Relaxed structures from a DFT study of these cases:
- MoOF4 adsorbed on a full inhibitor layer of bis(dimethylamino)dimethylsilane (bound by SiMe2(NMe2)2 + H* → SiC4H12N* + C2H7N; 1.8 per nm²) on amorphous Al2O3 with 7.2 OH per nm²
- the reaction O-H* + MoOF4 → O-MoOF3* + HF at a full inhibitor layer of bis(dimethylamino)dimethylsilane (bound by SiMe2(NMe2)2 + H* → SiC4H12N* + C2H7N; 1.8 per nm²) on amorphous Al2O3 with 7.2 OH per nm²
- the reaction MoOF4 → MoOF3* + F* at a full inhibitor layer of bis(dimethylamino)dimethylsilane (bound by SiMe2(NMe2)2 + H* → SiC4H12N* + C2H7N; 1.8 per nm²) on amorphous Al2O3 with 7.2 OH per nm²
- the reaction O-[C4H12NSi]* + MoOF4 → O-MoOF3* + [C4H12NSi]F at a full inhibitor layer of bis(dimethylamino)dimethylsilane (bound by SiMe2(NMe2)2 + H* → SiC4H12N* + C2H7N; 1.8 per nm²) on amorphous Al2O3 with 7.2 OH per nm²
- MoOF4 adsorbed on a full inhibitor layer of bis(dimethylamino)dimethylsilane (bound by SiMe2(NMe2)2 + H* → SiC4H12N* + C2H7N; 1.8 per nm²), less one molecule per cell, on amorphous Al2O3 with 7.2 OH per nm²
- the reaction O-H* + MoOF4 → O-MoOF3* + HF at a full inhibitor layer of bis(dimethylamino)dimethylsilane (bound by SiMe2(NMe2)2 + H* → SiC4H12N* + C2H7N; 1.8 per nm²), less one molecule per cell, on amorphous Al2O3 with 7.2 OH per nm²
- the reaction O-[C4H12NSi]* + MoOF4 → O-MoOF3* + [C4H12NSi]F at a full inhibitor layer of bis(dimethylamino)dimethylsilane (bound by SiMe2(NMe2)2 + H* → SiC4H12N* + C2H7N; 1.8 per nm²), less one molecule per cell, on amorphous Al2O3 with 7.2 OH per nm²
- the reaction MoOF4 → MoOF3* + F* at a full inhibitor layer of bis(dimethylamino)dimethylsilane (bound by SiMe2(NMe2)2 + H* → SiC4H12N* + C2H7N; 1.8 per nm²), less one molecule per cell, on amorphous Al2O3 with 7.2 OH per nm²

They can include metastable forms and reference structures, such as a clean host or a free molecule. Learned potentials proposed many of the starting structures, and made any amorphous part.

A slab (Al36C4F3H24MoNO62Si), relaxed in r2SCAN+rVV10 with the first 52 atoms held:
132
Lattice="10.3634 0 0 -0.0736 10.699 0 0 0 27.5" pbc="T T F"
H 0.559 4.656 6
H 9.607 0.713 6.199
H 5.632 10.403 6.731
O 0.467 5.129 6.829
O 9.748 10.666 6.761
H 9.216 6.821 7.071
O 5.081 10.394 7.52
H 5.85 3.325 7.611
H 1.074 0.032 7.696
O 8.667 6.339 7.703
O 9.895 2.857 7.856
O 7.309 9.059 7.923
O 7.394 1.112 8.008
O 5.21 2.731 8.013
O 2.407 3.369 8.13
Al 9.449 4.684 8.081
Al 1.776 5.05 8.104
O 2.843 6.349 8.106
Al 8.641 10.293 8.097
O 1.708 0.529 8.281
Al 1.059 2.227 8.485
Al 5.694 1.061 8.626
O 7.882 4.029 8.639
O 9.609 8.793 8.656
Al 8.473 2.212 8.85
Al 5.698 9.097 8.78
Al 8.071 7.672 8.858
O 3.776 9.044 9.201
Al 3.864 3.176 9.336
O 0.419 4.942 9.326
O 9.387 0.712 9.424
Al 3.141 7.388 9.432
O 4.031 1.361 9.509
O 6.329 7.542 9.528
Al 2.936 10.63 9.5
O 5.972 10.427 9.972
Al 6.879 4.149 10.114
O 0.801 2.328 10.245
O 5.134 4.168 10.174
Al 10.305 8.272 10.16
O 1.593 7.613 10.329
O 9.011 7.104 10.36
O 7.605 2.534 10.503
O 2.728 4.054 10.619
Al 0.226 0.58 10.739
O 4.096 6.629 10.674
Al 0.954 4.024 10.781
O 1.936 10.629 10.955
O 7.274 5.504 11.122
Al 5.875 6.843 11.183
O 9.971 9.604 11.252
Al 4.009 4.947 11.604
Al 5.885 10.114 11.64
Al 8.889 5.931 11.706
O 10.059 4.558 11.947
Al 8.015 1.818 12.091
Al 1.992 7.263 12.077
O 9.74 1.319 12.206
O 6.386 8.454 12.203
O 4.389 10.524 12.513
O 6.874 0.559 12.573
O 2.487 5.653 12.574
O 5.234 5.977 12.625
O 0.28 7.426 12.667
Al 2.55 10.414 12.672
O 4.525 3.562 12.758
Al 10.103 9.127 12.896
O 2.724 8.551 13.049
O 7.639 3.13 13.175
O 2.338 1.414 13.344
O 8.626 5.916 13.524
O 0.876 10.237 13.539
Al 0.386 1.215 13.716
Al 3.514 2.588 13.841
Al 6.021 3.342 13.769
Al 9.689 4.361 13.814
Al 7.088 8.52 13.89
Al 5.392 0.235 14.025
O 8.839 8.61 13.968
O 0.352 2.937 14.246
Al 2.289 5.354 14.321
Al 5.152 6.153 14.334
O 5.095 1.902 14.485
O 0.57 5.523 14.542
Al 9.973 7.04 14.458
H 1.257 3.247 14.622
O 2.687 3.757 14.814
O 6.516 7.151 14.805
O 6.667 10.021 14.796
O 9.366 0.968 14.91
O 6.06 4.716 14.912
O 3.503 6.605 14.866
Al 2.847 8.335 14.882
O 3.983 9.853 14.962
Al 7.659 5.621 15.127
O 1.009 8.077 15.193
O 8.679 4.113 15.359
Al 8.066 10.677 15.716
Al 9.156 2.499 15.941
O 8.888 6.739 15.942
H 4.227 9.951 15.902
H 0.743 8.476 16.032
H 8.609 7.59 16.345
O 7.679 1.513 16.595
O 8.629 9.384 16.742
O 2.961 8.426 16.783
H 4.911 2.888 16.989
O 0.023 2.387 17.131
F 5.097 9.636 17.431
H 4.681 1.225 17.518
H 0.487 3.156 17.458
H 6.197 4.62 17.546
O 5.209 6.942 17.544
H 8.651 9.54 17.688
C 5.139 2.178 17.785
H 7.73 5.461 17.879
Si 6.96 1.97 18.06
Mo 4.121 8.094 18.079
C 7.003 4.732 18.269
N 7.648 3.465 18.537
H 4.662 2.531 18.703
H 6.838 10.393 18.992
H 9.467 4.331 19.136
F 2.946 7.06 19.081
H 6.571 5.176 19.176
H 8.466 0.486 19.35
C 7.385 0.635 19.281
C 8.734 3.597 19.491
H 9.256 2.652 19.622
F 4.55 8.899 19.713
H 7.023 0.884 20.28
H 8.367 3.94 20.468

A slab (Al36C4F4H25MoNO62Si), relaxed in r2SCAN+rVV10 with the first 52 atoms held:
134
Lattice="10.3634 0 0 -0.0736 10.699 0 0 0 27.5" pbc="T T F"
H 0.559 4.656 6
H 9.607 0.713 6.199
H 5.632 10.403 6.731
O 0.467 5.129 6.829
O 9.748 10.666 6.761
H 9.216 6.821 7.071
O 5.081 10.394 7.52
H 5.85 3.325 7.611
H 1.074 0.032 7.696
O 8.667 6.339 7.703
O 9.895 2.857 7.856
O 7.309 9.059 7.923
O 7.394 1.112 8.008
O 5.21 2.731 8.013
O 2.407 3.369 8.13
Al 9.449 4.684 8.081
Al 1.776 5.05 8.104
O 2.843 6.349 8.106
Al 8.641 10.293 8.097
O 1.708 0.529 8.281
Al 1.059 2.227 8.485
Al 5.694 1.061 8.626
O 7.882 4.029 8.639
O 9.609 8.793 8.656
Al 8.473 2.212 8.85
Al 5.698 9.097 8.78
Al 8.071 7.672 8.858
O 3.776 9.044 9.201
Al 3.864 3.176 9.336
O 0.419 4.942 9.326
O 9.387 0.712 9.424
Al 3.141 7.388 9.432
O 4.031 1.361 9.509
O 6.329 7.542 9.528
Al 2.936 10.63 9.5
O 5.972 10.427 9.972
Al 6.879 4.149 10.114
O 0.801 2.328 10.245
O 5.134 4.168 10.174
Al 10.305 8.272 10.16
O 1.593 7.613 10.329
O 9.011 7.104 10.36
O 7.605 2.534 10.503
O 2.728 4.054 10.619
Al 0.226 0.58 10.739
O 4.096 6.629 10.674
Al 0.954 4.024 10.781
O 1.936 10.629 10.955
O 7.274 5.504 11.122
Al 5.875 6.843 11.183
O 9.971 9.604 11.252
Al 4.009 4.947 11.604
Al 5.879 10.12 11.637
Al 8.89 5.934 11.699
O 10.08 4.585 11.954
Al 8.016 1.804 12.096
Al 2.006 7.292 12.09
O 9.73 1.287 12.209
O 6.365 8.451 12.186
O 4.387 10.562 12.49
O 6.882 0.537 12.584
O 2.479 5.653 12.583
O 5.237 5.967 12.618
O 0.305 7.467 12.703
Al 2.556 10.426 12.682
O 4.492 3.577 12.771
Al 10.11 9.176 12.907
O 2.762 8.556 13.063
O 2.288 1.505 13.23
O 7.597 3.069 13.226
O 8.646 5.957 13.509
O 0.918 10.257 13.534
Al 0.42 1.248 13.73
Al 3.497 2.566 13.806
Al 5.99 3.361 13.791
Al 9.745 4.409 13.828
Al 7.077 8.533 13.857
Al 5.359 0.252 14.025
O 8.826 8.648 13.958
O 0.088 2.888 14.296
Al 2.281 5.438 14.323
Al 5.139 6.173 14.32
O 5.058 1.923 14.504
Al 9.978 7.088 14.466
O 0.582 5.546 14.592
O 6.505 7.171 14.785
O 6.597 9.992 14.794
O 2.875 3.857 14.886
O 6.045 4.745 14.912
O 3.511 6.632 14.858
Al 2.857 8.397 14.945
O 3.845 10.056 14.888
O 9.426 0.799 14.962
Al 7.649 5.675 15.091
O 1.014 8.074 15.216
O 8.642 4.215 15.37
Al 9.113 2.511 15.551
Al 8.018 10.627 15.689
H 2.603 3.626 15.823
H 3.778 10.246 15.839
F 1.825 1.242 15.949
O 8.862 6.797 15.942
H 0.945 8.109 16.18
O 7.627 1.612 16.282
H 8.561 7.646 16.338
O 3.056 8.573 16.713
H 6.887 1.949 16.788
O 8.336 9.396 16.865
O 10.178 2.729 17.085
H 0.091 3.659 17.052
F 2.251 3.392 17.259
H 4.316 5.542 17.269
H 5.498 6.865 17.368
H 9.006 9.603 17.522
Mo 1.379 1.629 17.759
C 4.637 6.401 17.861
O 0.349 0.32 17.954
Si 3.312 7.705 18.055
H 0.729 8.666 18.109
F 3.051 0.965 18.187
H 10.091 7.212 18.336
N 1.809 6.9 18.455
C 0.638 7.729 18.666
H 4.981 6.032 18.831
H 0.873 5.112 19.043
H 2.634 5.075 19.087
H 4.721 9.413 19.183
C 1.768 5.707 19.273
F 1.226 2.405 19.427
C 3.816 8.854 19.436
H 0.5 8.001 19.725
H 3.035 9.585 19.656
H 1.724 5.939 20.349
H 4.016 8.292 20.352

A slab (Al36C4F4H25MoNO62Si), relaxed in r2SCAN+rVV10 with the first 52 atoms held:
134
Lattice="10.3634 0 0 -0.0736 10.699 0 0 0 27.5" pbc="T T F"
H 0.559 4.656 6
H 9.607 0.713 6.199
H 5.632 10.403 6.731
O 0.467 5.129 6.829
O 9.748 10.666 6.761
H 9.216 6.821 7.071
O 5.081 10.394 7.52
H 5.85 3.325 7.611
H 1.074 0.032 7.696
O 8.667 6.339 7.703
O 9.895 2.857 7.856
O 7.309 9.059 7.923
O 7.394 1.112 8.008
O 5.21 2.731 8.013
O 2.407 3.369 8.13
Al 9.449 4.684 8.081
Al 1.776 5.05 8.104
O 2.843 6.349 8.106
Al 8.641 10.293 8.097
O 1.708 0.529 8.281
Al 1.059 2.227 8.485
Al 5.694 1.061 8.626
O 7.882 4.029 8.639
O 9.609 8.793 8.656
Al 8.473 2.212 8.85
Al 5.698 9.097 8.78
Al 8.071 7.672 8.858
O 3.776 9.044 9.201
Al 3.864 3.176 9.336
O 0.419 4.942 9.326
O 9.387 0.712 9.424
Al 3.141 7.388 9.432
O 4.031 1.361 9.509
O 6.329 7.542 9.528
Al 2.936 10.63 9.5
O 5.972 10.427 9.972
Al 6.879 4.149 10.114
O 0.801 2.328 10.245
O 5.134 4.168 10.174
Al 10.305 8.272 10.16
O 1.593 7.613 10.329
O 9.011 7.104 10.36
O 7.605 2.534 10.503
O 2.728 4.054 10.619
Al 0.226 0.58 10.739
O 4.096 6.629 10.674
Al 0.954 4.024 10.781
O 1.936 10.629 10.955
O 7.274 5.504 11.122
Al 5.875 6.843 11.183
O 9.971 9.604 11.252
Al 4.009 4.947 11.604
Al 5.887 10.124 11.642
Al 8.894 5.929 11.704
O 10.066 4.546 11.962
Al 8.012 1.805 12.085
Al 1.986 7.279 12.08
O 9.739 1.32 12.21
O 6.358 8.442 12.185
O 4.383 10.549 12.489
O 6.914 0.527 12.567
O 2.467 5.649 12.563
O 5.235 5.966 12.615
O 0.27 7.431 12.67
Al 2.548 10.384 12.699
O 4.494 3.593 12.802
Al 10.089 9.138 12.901
O 2.741 8.526 13.067
O 7.608 3.088 13.199
O 2.28 1.444 13.3
O 8.62 5.929 13.51
O 0.885 10.23 13.532
Al 0.379 1.215 13.723
Al 3.495 2.549 13.779
Al 6.006 3.321 13.814
Al 9.696 4.348 13.83
Al 7.057 8.507 13.858
O 8.805 8.622 13.955
Al 5.286 0.191 14.071
Al 2.253 5.418 14.297
Al 5.134 6.147 14.317
O 0.19 2.874 14.408
O 5.032 1.893 14.492
Al 9.945 7.046 14.454
O 0.55 5.511 14.559
H 1.617 3.351 14.825
O 2.572 3.724 14.786
O 6.491 7.146 14.797
O 6.581 9.973 14.778
O 6.027 4.716 14.924
O 3.5 6.564 14.866
O 3.809 9.998 14.908
O 9.43 0.812 14.966
Al 2.84 8.359 14.961
Al 7.637 5.639 15.098
O 0.978 8.033 15.171
O 8.626 4.163 15.343
Al 9.146 2.492 15.713
Al 8.008 10.622 15.666
O 8.852 6.755 15.939
H 3.776 10.381 15.886
H 0.927 8.097 16.136
O 7.583 1.58 16.255
H 8.562 7.6 16.35
H 2.443 1.726 16.506
H 1.621 0.158 16.652
O 2.87 8.387 16.743
O 8.349 9.371 16.816
C 2.319 0.843 17.144
H 7.123 1.834 17.061
H 4.728 1.977 17.277
O 9.942 2.722 17.319
H 10.318 3.611 17.328
N 3.616 0.191 17.351
H 8.763 9.623 17.645
H 5.868 8.832 17.671
C 4.575 1.122 17.944
Si 3.435 9.226 17.992
H 5.531 0.622 18.103
H 1.87 1.18 18.081
C 5.146 8.695 18.482
H 5.124 7.627 18.719
F 9.421 0.574 18.763
F 7.598 2.445 18.79
H 4.23 1.51 18.911
H 1.245 9.486 19.12
C 2.248 9.176 19.423
H 5.524 9.214 19.365
Mo 9.359 2.314 19.459
F 9.413 4.163 19.498
F 0.835 2.293 19.693
H 2.172 8.165 19.831
H 2.565 9.837 20.234
O 8.932 1.97 21.028

A slab (Al36C4H25NO61Si), relaxed in r2SCAN+rVV10 with the first 52 atoms held:
128
Lattice="10.3634 0 0 -0.0736 10.699 0 0 0 27.5" pbc="T T F"
H 0.559 4.656 6
H 9.607 0.713 6.199
H 5.632 10.403 6.731
O 0.467 5.129 6.829
O 9.748 10.666 6.761
H 9.216 6.821 7.071
O 5.081 10.394 7.52
H 5.85 3.325 7.611
H 1.074 0.032 7.696
O 8.667 6.339 7.703
O 9.895 2.857 7.856
O 7.309 9.059 7.923
O 7.394 1.112 8.008
O 5.21 2.731 8.013
O 2.407 3.369 8.13
Al 9.449 4.684 8.081
Al 1.776 5.05 8.104
O 2.843 6.349 8.106
Al 8.641 10.293 8.097
O 1.708 0.529 8.281
Al 1.059 2.227 8.485
Al 5.694 1.061 8.626
O 7.882 4.029 8.639
O 9.609 8.793 8.656
Al 8.473 2.212 8.85
Al 5.698 9.097 8.78
Al 8.071 7.672 8.858
O 3.776 9.044 9.201
Al 3.864 3.176 9.336
O 0.419 4.942 9.326
O 9.387 0.712 9.424
Al 3.141 7.388 9.432
O 4.031 1.361 9.509
O 6.329 7.542 9.528
Al 2.936 10.63 9.5
O 5.972 10.427 9.972
Al 6.879 4.149 10.114
O 0.801 2.328 10.245
O 5.134 4.168 10.174
Al 10.305 8.272 10.16
O 1.593 7.613 10.329
O 9.011 7.104 10.36
O 7.605 2.534 10.503
O 2.728 4.054 10.619
Al 0.226 0.58 10.739
O 4.096 6.629 10.674
Al 0.954 4.024 10.781
O 1.936 10.629 10.955
O 7.274 5.504 11.122
Al 5.875 6.843 11.183
O 9.971 9.604 11.252
Al 4.009 4.947 11.604
Al 5.887 10.125 11.642
Al 8.893 5.928 11.702
O 10.067 4.553 11.958
Al 8.009 1.814 12.09
Al 1.989 7.279 12.082
O 9.731 1.314 12.206
O 6.362 8.447 12.19
O 4.382 10.545 12.489
O 6.892 0.543 12.58
O 2.474 5.652 12.566
O 5.238 5.968 12.618
O 0.275 7.437 12.671
Al 2.547 10.389 12.695
O 4.494 3.595 12.807
Al 10.091 9.142 12.901
O 2.745 8.529 13.07
O 7.605 3.112 13.182
O 2.292 1.44 13.302
O 8.623 5.93 13.511
O 0.886 10.233 13.53
Al 0.376 1.221 13.72
Al 3.495 2.553 13.789
Al 6.01 3.328 13.811
Al 9.701 4.346 13.83
Al 7.062 8.508 13.864
O 8.81 8.619 13.954
Al 5.307 0.206 14.054
Al 2.256 5.413 14.301
Al 5.14 6.148 14.32
O 0.214 2.885 14.368
Al 9.951 7.048 14.447
O 5.038 1.899 14.502
O 0.553 5.52 14.553
H 1.608 3.349 14.822
O 2.573 3.722 14.796
O 6.496 7.146 14.804
O 6.586 9.974 14.786
O 6.034 4.717 14.932
O 3.505 6.565 14.871
O 3.826 9.999 14.913
O 9.433 0.829 14.959
Al 2.843 8.358 14.955
Al 7.65 5.631 15.096
O 0.984 8.037 15.174
O 8.648 4.164 15.356
Al 8.004 10.667 15.654
Al 9.23 2.511 15.768
O 8.857 6.764 15.943
H 3.802 10.362 15.872
H 0.938 8.083 16.139
O 7.576 1.619 16.222
H 8.551 7.609 16.332
H 2.525 1.759 16.696
O 2.875 8.396 16.742
H 1.672 0.215 16.823
O 8.343 9.443 16.843
H 6.92 1.896 16.861
C 2.41 0.86 17.309
O 10.106 2.458 17.262
N 3.695 0.165 17.442
H 4.815 1.936 17.389
H 5.931 8.757 17.573
H 8.942 9.665 17.558
H 10.33 3.29 17.676
C 4.699 1.046 18.021
Si 3.512 9.176 17.991
H 5.658 0.529 18.094
H 1.995 1.178 18.271
C 5.229 8.587 18.394
H 5.187 7.508 18.569
H 4.423 1.394 19.027
H 1.38 9.384 19.24
H 5.645 9.046 19.293
C 2.394 9.055 19.478
H 2.332 8.023 19.833
H 2.756 9.669 20.307

A slab (Al36C4H25NO61Si), relaxed in r2SCAN+rVV10 with the first 52 atoms held:
128
Lattice="10.3634 0 0 -0.0736 10.699 0 0 0 27.5" pbc="T T F"
H 0.559 4.656 6
H 9.607 0.713 6.199
H 5.632 10.403 6.731
O 0.467 5.129 6.829
O 9.748 10.666 6.761
H 9.216 6.821 7.071
O 5.081 10.394 7.52
H 5.85 3.325 7.611
H 1.074 0.032 7.696
O 8.667 6.339 7.703
O 9.895 2.857 7.856
O 7.309 9.059 7.923
O 7.394 1.112 8.008
O 5.21 2.731 8.013
O 2.407 3.369 8.13
Al 9.449 4.684 8.081
Al 1.776 5.05 8.104
O 2.843 6.349 8.106
Al 8.641 10.293 8.097
O 1.708 0.529 8.281
Al 1.059 2.227 8.485
Al 5.694 1.061 8.626
O 7.882 4.029 8.639
O 9.609 8.793 8.656
Al 8.473 2.212 8.85
Al 5.698 9.097 8.78
Al 8.071 7.672 8.858
O 3.776 9.044 9.201
Al 3.864 3.176 9.336
O 0.419 4.942 9.326
O 9.387 0.712 9.424
Al 3.141 7.388 9.432
O 4.031 1.361 9.509
O 6.329 7.542 9.528
Al 2.936 10.63 9.5
O 5.972 10.427 9.972
Al 6.879 4.149 10.114
O 0.801 2.328 10.245
O 5.134 4.168 10.174
Al 10.305 8.272 10.16
O 1.593 7.613 10.329
O 9.011 7.104 10.36
O 7.605 2.534 10.503
O 2.728 4.054 10.619
Al 0.226 0.58 10.739
O 4.096 6.629 10.674
Al 0.954 4.024 10.781
O 1.936 10.629 10.955
O 7.274 5.504 11.122
Al 5.875 6.843 11.183
O 9.971 9.604 11.252
Al 4.009 4.947 11.604
Al 5.873 10.126 11.643
Al 8.894 5.925 11.703
O 10.07 4.553 11.957
Al 8.007 1.817 12.093
Al 1.998 7.267 12.085
O 9.727 1.313 12.204
O 6.363 8.456 12.189
O 4.378 10.544 12.517
O 6.869 0.555 12.586
O 2.483 5.647 12.595
O 5.251 5.958 12.603
O 0.285 7.436 12.669
Al 2.54 10.4 12.681
O 4.501 3.592 12.804
Al 10.106 9.14 12.899
O 2.746 8.54 13.06
O 7.609 3.115 13.185
O 2.3 1.442 13.301
O 8.633 5.928 13.512
O 0.889 10.244 13.523
Al 0.373 1.227 13.719
Al 3.504 2.554 13.793
Al 6.015 3.336 13.811
Al 9.715 4.354 13.835
Al 7.079 8.521 13.86
Al 5.356 0.231 14.049
O 8.825 8.62 13.95
Al 5.167 6.155 14.298
O 0.217 2.889 14.364
Al 2.27 5.418 14.357
Al 9.96 7.054 14.447
O 5.05 1.909 14.508
O 0.559 5.53 14.558
H 1.63 3.345 14.845
O 2.587 3.717 14.805
O 3.543 6.584 14.832
O 6.517 7.152 14.78
O 6.616 9.986 14.793
O 6.046 4.725 14.928
Al 2.863 8.338 14.928
O 3.889 9.971 14.942
O 9.425 0.838 14.951
Al 7.662 5.637 15.1
O 1.002 8.065 15.159
O 8.66 4.168 15.369
Al 8.022 10.67 15.685
Al 9.248 2.514 15.775
O 8.859 6.779 15.936
H 3.898 10.066 15.908
H 0.89 8.257 16.098
O 7.587 1.619 16.26
H 8.554 7.62 16.335
O 3.013 8.431 16.711
O 8.377 9.435 16.856
H 6.994 1.884 16.962
H 5.35 6.031 17.094
O 10.159 2.416 17.242
H 0.302 5.348 17.331
H 2.207 3.78 17.521
H 3.851 4.412 17.507
N 2.335 5.877 17.556
H 8.954 9.665 17.586
H 5.768 7.638 17.699
H 10.276 3.189 17.791
H 0.57 7.011 17.814
Si 3.322 7.305 17.84
C 2.855 4.565 17.923
C 5.117 6.774 17.859
C 0.936 5.99 17.95
H 5.378 6.332 18.825
H 2.909 4.419 19.015
H 0.78 5.729 19.01
C 2.914 8.053 19.504
H 1.905 8.469 19.529
H 3.605 8.867 19.74
H 2.991 7.313 20.304

A slab (Al36C4F4H25MoNO62Si), relaxed in r2SCAN+rVV10 with the first 52 atoms held:
134
Lattice="10.3634 0 0 -0.0736 10.699 0 0 0 27.5" pbc="T T F"
H 0.559 4.656 6
H 9.607 0.713 6.199
H 5.632 10.403 6.731
O 0.467 5.129 6.829
O 9.748 10.666 6.761
H 9.216 6.821 7.071
O 5.081 10.394 7.52
H 5.85 3.325 7.611
H 1.074 0.032 7.696
O 8.667 6.339 7.703
O 9.895 2.857 7.856
O 7.309 9.059 7.923
O 7.394 1.112 8.008
O 5.21 2.731 8.013
O 2.407 3.369 8.13
Al 9.449 4.684 8.081
Al 1.776 5.05 8.104
O 2.843 6.349 8.106
Al 8.641 10.293 8.097
O 1.708 0.529 8.281
Al 1.059 2.227 8.485
Al 5.694 1.061 8.626
O 7.882 4.029 8.639
O 9.609 8.793 8.656
Al 8.473 2.212 8.85
Al 5.698 9.097 8.78
Al 8.071 7.672 8.858
O 3.776 9.044 9.201
Al 3.864 3.176 9.336
O 0.419 4.942 9.326
O 9.387 0.712 9.424
Al 3.141 7.388 9.432
O 4.031 1.361 9.509
O 6.329 7.542 9.528
Al 2.936 10.63 9.5
O 5.972 10.427 9.972
Al 6.879 4.149 10.114
O 0.801 2.328 10.245
O 5.134 4.168 10.174
Al 10.305 8.272 10.16
O 1.593 7.613 10.329
O 9.011 7.104 10.36
O 7.605 2.534 10.503
O 2.728 4.054 10.619
Al 0.226 0.58 10.739
O 4.096 6.629 10.674
Al 0.954 4.024 10.781
O 1.936 10.629 10.955
O 7.274 5.504 11.122
Al 5.875 6.843 11.183
O 9.971 9.604 11.252
Al 4.009 4.947 11.604
Al 5.895 10.118 11.631
Al 8.888 5.934 11.705
O 10.064 4.565 11.955
Al 8.017 1.814 12.089
Al 1.997 7.282 12.082
O 9.726 1.294 12.198
O 6.374 8.446 12.181
O 4.386 10.563 12.433
O 6.874 0.564 12.579
O 2.449 5.64 12.575
O 5.228 5.977 12.623
O 0.301 7.446 12.726
Al 2.56 10.423 12.719
O 4.508 3.587 12.756
Al 10.094 9.162 12.909
O 2.752 8.539 13.049
O 7.641 3.126 13.195
O 2.256 1.504 13.256
O 8.633 5.932 13.52
O 0.897 10.239 13.561
Al 0.367 1.232 13.728
Al 3.505 2.561 13.758
Al 6.013 3.359 13.786
Al 9.626 4.318 13.802
Al 7.058 8.505 13.862
Al 5.326 0.262 13.983
O 8.811 8.62 13.956
Al 2.265 5.421 14.31
Al 5.129 6.158 14.331
O 0.07 2.861 14.352
O 5.061 1.931 14.461
Al 9.962 7.074 14.484
O 0.537 5.47 14.63
O 3.689 10.194 14.739
O 2.834 3.823 14.844
O 3.493 6.601 14.85
O 6.495 7.15 14.803
O 6.522 9.962 14.755
O 9.345 0.774 14.91
O 6.035 4.73 14.916
Al 2.842 8.391 14.914
Al 7.636 5.656 15.119
O 1.046 7.954 15.294
O 8.616 4.185 15.394
Al 9.102 2.475 15.629
H 2.387 3.388 15.609
H 3.555 10.41 15.677
Al 7.927 10.64 15.655
O 8.854 6.78 15.95
H 0.585 4.96 16.008
O 7.497 1.618 16.18
H 8.544 7.626 16.343
H 1.052 7.778 16.273
F 2.057 2.05 16.528
O 3.259 8.698 16.59
H 6.851 1.93 16.814
O 8.229 9.41 16.83
F 0.97 4.635 16.875
O 9.948 2.311 17.205
H 3.742 5.625 17.492
H 8.922 9.563 17.476
H 5.164 6.657 17.731
H 0.756 9.572 17.827
Si 3.162 7.994 18.043
C 4.161 6.424 18.106
Mo 1.071 2.555 18.157
N 1.451 7.624 18.257
F 2.684 3.474 18.46
H 9.928 8.457 18.568
C 0.613 8.779 18.566
O 1.262 1.134 19.007
H 1.782 5.686 19.017
H 0.098 6.194 19.005
H 4.272 6.032 19.119
C 1.122 6.533 19.176
H 4.84 9.359 19.219
H 3.266 10.162 19.245
C 3.765 9.194 19.332
F 0.285 3.631 19.44
H 0.818 9.207 19.556
H 1.203 6.848 20.227
H 3.596 8.822 20.346
